Relaxed structures: P-3m1 SiTe2(0001) on Fm-3m Li2Te(111)

13 cells of SiTe2(0001) on 9 of Li2Te(111), with [52-70] along [10-1]; the film is strained by +0.8% and +0.8% in the plane and −0.7% along its normal. The learned potential PET-MAD placed the film on the substrate, for up to three pairs of terminations. DFT then relaxed up to 6 Å on each side of the interface, with the rest of the substrate held and the rest of the film rigid, and the same atoms of each slab alone.

The interface (90 Li, 26 Si and 97 Te atoms), relaxed in r2SCAN+rVV10:
213
Lattice="13.7547 0 0 -6.8773 11.9119 0 0 0 43.2" pbc="T T F"
Li 2.299 1.327 7.091
Li 6.884 1.327 7.091
Li 11.469 1.327 7.091
Li 0.007 5.297 7.091
Li 4.592 5.297 7.091
Li 9.177 5.297 7.091
Li -2.286 9.268 7.091
Li 2.299 9.268 7.091
Li 6.884 9.268 7.091
Te 0.005 2.649 7.758
Te 4.59 2.649 7.758
Te 9.175 2.649 7.758
Te -2.288 6.619 7.758
Te 2.297 6.619 7.758
Te 6.882 6.619 7.758
Te -4.58 10.59 7.758
Te 0.005 10.59 7.758
Te 4.59 10.59 7.758
Li 0.007 0.005 8.724
Li 4.592 0.005 8.724
Li 9.177 0.005 8.724
Li -2.285 3.975 8.724
Li 2.3 3.975 8.724
Li 6.885 3.975 8.724
Li -4.577 7.946 8.724
Li 0.007 7.946 8.724
Li 4.592 7.946 8.724
Li -0.001 2.646 10.57
Li 4.584 2.646 10.57
Li 9.169 2.646 10.57
Li -2.293 6.617 10.57
Li 2.291 6.617 10.57
Li 6.876 6.617 10.57
Li -4.586 10.588 10.57
Li -0.001 10.588 10.57
Li 4.584 10.588 10.57
Te 0 0 11.507
Te 4.585 0 11.507
Te 9.17 0 11.507
Te -2.292 3.971 11.507
Te 2.292 3.971 11.507
Te 6.877 3.971 11.507
Te -4.585 7.941 11.507
Te 0 7.941 11.507
Te 4.585 7.941 11.507
Li 2.292 1.323 12.443
Li 6.877 1.323 12.443
Li 11.462 1.323 12.443
Li 0 5.294 12.443
Li 4.585 5.294 12.443
Li 9.17 5.294 12.443
Li -2.292 9.265 12.443
Li 2.292 9.265 12.443
Li 6.877 9.265 12.443
Li 0 0 14.315
Li 4.585 0 14.315
Li 9.17 0 14.315
Li -2.292 3.971 14.315
Li 2.292 3.971 14.315
Li 6.877 3.971 14.315
Li -4.585 7.941 14.315
Li 0 7.941 14.315
Li 4.585 7.941 14.315
Te 2.292 1.323 15.251
Te 6.877 1.323 15.251
Te 11.462 1.323 15.251
Te 0 5.294 15.251
Te 4.585 5.294 15.251
Te 9.17 5.294 15.251
Te -2.292 9.265 15.251
Te 2.292 9.265 15.251
Te 6.877 9.265 15.251
Li 0 2.647 16.187
Li 4.585 2.647 16.187
Li 9.17 2.647 16.187
Li -2.292 6.618 16.187
Li 2.292 6.618 16.187
Li 6.877 6.618 16.187
Li -4.585 10.588 16.187
Li 0 10.588 16.187
Li 4.585 10.588 16.187
Li 2.292 1.323 18.058
Li 6.877 1.323 18.058
Li 11.462 1.323 18.058
Li 0 5.294 18.058
Li 4.585 5.294 18.058
Li 9.17 5.294 18.058
Li -2.292 9.265 18.058
Li 2.292 9.265 18.058
Li 6.877 9.265 18.058
Te 0.001 2.644 18.975
Te 4.59 2.643 18.974
Te 9.17 2.647 18.975
Te -2.29 6.62 18.975
Te 2.293 6.612 18.973
Te 6.881 6.62 18.973
Te -4.584 10.591 18.976
Te -0.003 10.586 18.975
Te 4.58 10.588 18.974
Li 9.161 -0.001 19.925
Li -2.29 3.972 19.919
Li 2.3 3.96 19.924
Li 6.879 3.974 19.925
Li -4.58 7.947 19.926
Li 0.006 7.94 19.929
Li 4.585 7.938 19.925
Li -2.29 11.91 19.936
Li 6.873 11.906 19.922
Li 0.002 2.639 21.778
Li 4.598 2.638 21.777
Li 9.162 2.652 21.778
Li -2.289 6.629 21.779
Li 2.296 6.606 21.775
Li 6.879 6.63 21.776
Li -4.587 10.601 21.779
Li -0.013 10.582 21.779
Li 4.563 10.582 21.776
Te 4.587 -0.001 22.741
Te 2.31 3.945 22.713
Te -2.291 3.977 22.704
Te 6.883 3.985 22.715
Te 0.007 7.936 22.722
Te 4.579 7.937 22.707
Te -4.579 7.966 22.72
Te 2.263 11.909 22.72
Te 6.86 11.903 22.712
Li 4.596 5.298 23.533
Li 6.857 9.263 23.539
Li 2.289 1.317 23.595
Li 6.882 1.337 23.594
Li 11.438 1.307 23.573
Li 0.029 5.278 23.579
Li 9.168 5.324 23.572
Li 2.294 9.243 23.559
Li -2.295 9.266 23.594
Te 4.06 1.984 26.43
Te 5.093 5.596 26.424
Te 2.418 8.382 26.437
Te 6.199 9.315 26.426
Te -3.886 10.221 26.426
Te -0.172 11.097 26.429
Te 10.49 0.148 26.478
Te 0.387 1.131 26.499
Te 7.824 2.794 26.47
Te 1.309 4.75 26.496
Te 8.813 6.447 26.46
Te -1.332 7.417 26.486
Te 11.464 3.758 26.571
Si 6.19 1.322 28.044
Si 3.529 4.091 28.035
Si 7.239 4.976 28.044
Si 4.581 7.754 27.977
Si 8.293 8.678 28.01
Si -1.782 9.583 28.049
Si 1.933 10.487 28.046
Si 2.487 0.451 28.056
Si -2.844 5.898 28.144
Si 0.84 6.832 28.094
Si 5.668 11.437 28.079
Si 9.898 2.23 28.154
Si -0.181 3.184 28.174
Te 5.65 3.47 29.623
Te 3.022 6.235 29.611
Te 6.692 7.145 29.587
Te 0.344 8.97 29.646
Te 4.066 9.861 29.609
Te -5.972 10.8 29.636
Te -2.281 11.721 29.639
Te 8.285 0.677 29.671
Te 1.988 2.58 29.688
Te 9.312 4.375 29.718
Te -0.712 5.325 29.749
Te -3.387 8.071 29.66
Te 12.017 1.61 29.75
Te 10.428 0.11 33.122
Te 0.376 1.026 33.122
Te 4.079 1.943 33.122
Te 7.783 2.859 33.122
Te 11.486 3.775 33.122
Te 1.434 4.691 33.122
Te 5.137 5.608 33.122
Te 8.841 6.524 33.122
Te -1.211 7.44 33.122
Te 2.492 8.357 33.122
Te 6.195 9.273 33.122
Te -3.856 10.189 33.122
Te -0.153 11.106 33.122
Si 2.489 0.422 34.743
Si 6.192 1.339 34.743
Si 9.895 2.255 34.743
Si -0.156 3.171 34.743
Si 3.547 4.088 34.743
Si 7.25 5.004 34.743
Si -2.802 5.92 34.743
Si 0.902 6.836 34.743
Si 4.605 7.753 34.743
Si 8.308 8.669 34.743
Si -1.744 9.585 34.743
Si 1.96 10.502 34.743
Si 5.663 11.418 34.743
Te 8.31 0.725 36.343
Te 12.013 1.642 36.343
Te 1.961 2.558 36.343
Te 5.665 3.474 36.343
Te 9.368 4.391 36.343
Te -0.684 5.307 36.343
Te 3.019 6.223 36.343
Te 6.722 7.139 36.343
Te -3.329 8.056 36.343
Te 0.374 8.972 36.343
Te 4.077 9.888 36.343
Te -5.974 10.805 36.343
Te -2.271 11.721 36.343

The strained slab of P-3m1 SiTe2(0001) alone (26 Si and 52 Te atoms), relaxed in r2SCAN+rVV10:
78
Lattice="13.7547 0 0 -6.8773 11.9119 0 0 0 23.04" pbc="T T F"
Te 10.389 0.118 6.54
Te 0.339 1.036 6.543
Te 4.043 1.957 6.549
Te 7.742 2.87 6.543
Te 11.448 3.783 6.543
Te 1.398 4.704 6.547
Te 5.101 5.621 6.545
Te 8.8 6.537 6.546
Te 2.452 8.367 6.547
Te 6.158 9.282 6.544
Te -0.193 11.117 6.548
Te -1.25 7.454 6.552
Te -3.893 10.2 6.55
Si 2.462 0.421 8.146
Si 6.166 1.338 8.149
Si 9.867 2.248 8.147
Si -0.182 3.168 8.145
Si 3.522 4.09 8.148
Si 7.223 5.002 8.146
Si -2.831 5.915 8.148
Si 0.875 6.835 8.149
Si 4.577 7.752 8.147
Si 8.279 8.667 8.147
Si 1.932 10.5 8.149
Si 5.636 11.415 8.144
Si -1.771 9.585 8.151
Te 11.993 1.636 9.745
Te 1.941 2.555 9.742
Te 5.643 3.473 9.747
Te 9.341 4.382 9.747
Te -0.706 5.3 9.747
Te 2.998 6.221 9.748
Te 6.698 7.134 9.746
Te -3.354 8.051 9.746
Te 0.351 8.967 9.75
Te 4.057 9.885 9.747
Te -5.998 10.801 9.743
Te -2.295 11.719 9.749
Te 8.284 0.719 9.753
Te 10.392 0.111 13.14
Te 0.341 1.027 13.14
Te 4.044 1.943 13.14
Te 7.747 2.859 13.14
Te 11.45 3.776 13.14
Te 1.399 4.692 13.14
Te 5.102 5.608 13.14
Te 8.805 6.525 13.14
Te -1.246 7.441 13.14
Te 2.457 8.357 13.14
Te 6.16 9.274 13.14
Te -3.892 10.19 13.14
Te -0.188 11.106 13.14
Si 2.453 0.423 14.761
Si 6.156 1.339 14.761
Si 9.86 2.255 14.761
Si -0.192 3.172 14.761
Si 3.511 4.088 14.761
Si 7.214 5.004 14.761
Si -2.837 5.921 14.761
Si 0.866 6.837 14.761
Si 4.569 7.753 14.761
Si 8.273 8.669 14.761
Si -1.779 9.586 14.761
Si 1.924 10.502 14.761
Si 5.627 11.418 14.761
Te 8.274 0.726 16.361
Te 11.977 1.642 16.361
Te 1.926 2.558 16.361
Te 5.629 3.475 16.361
Te 9.332 4.391 16.361
Te -0.719 5.307 16.361
Te 2.984 6.224 16.361
Te 6.687 7.14 16.361
Te -3.365 8.056 16.361
Te 0.339 8.973 16.361
Te 4.042 9.889 16.361
Te -6.01 10.805 16.361
Te -2.306 11.721 16.361
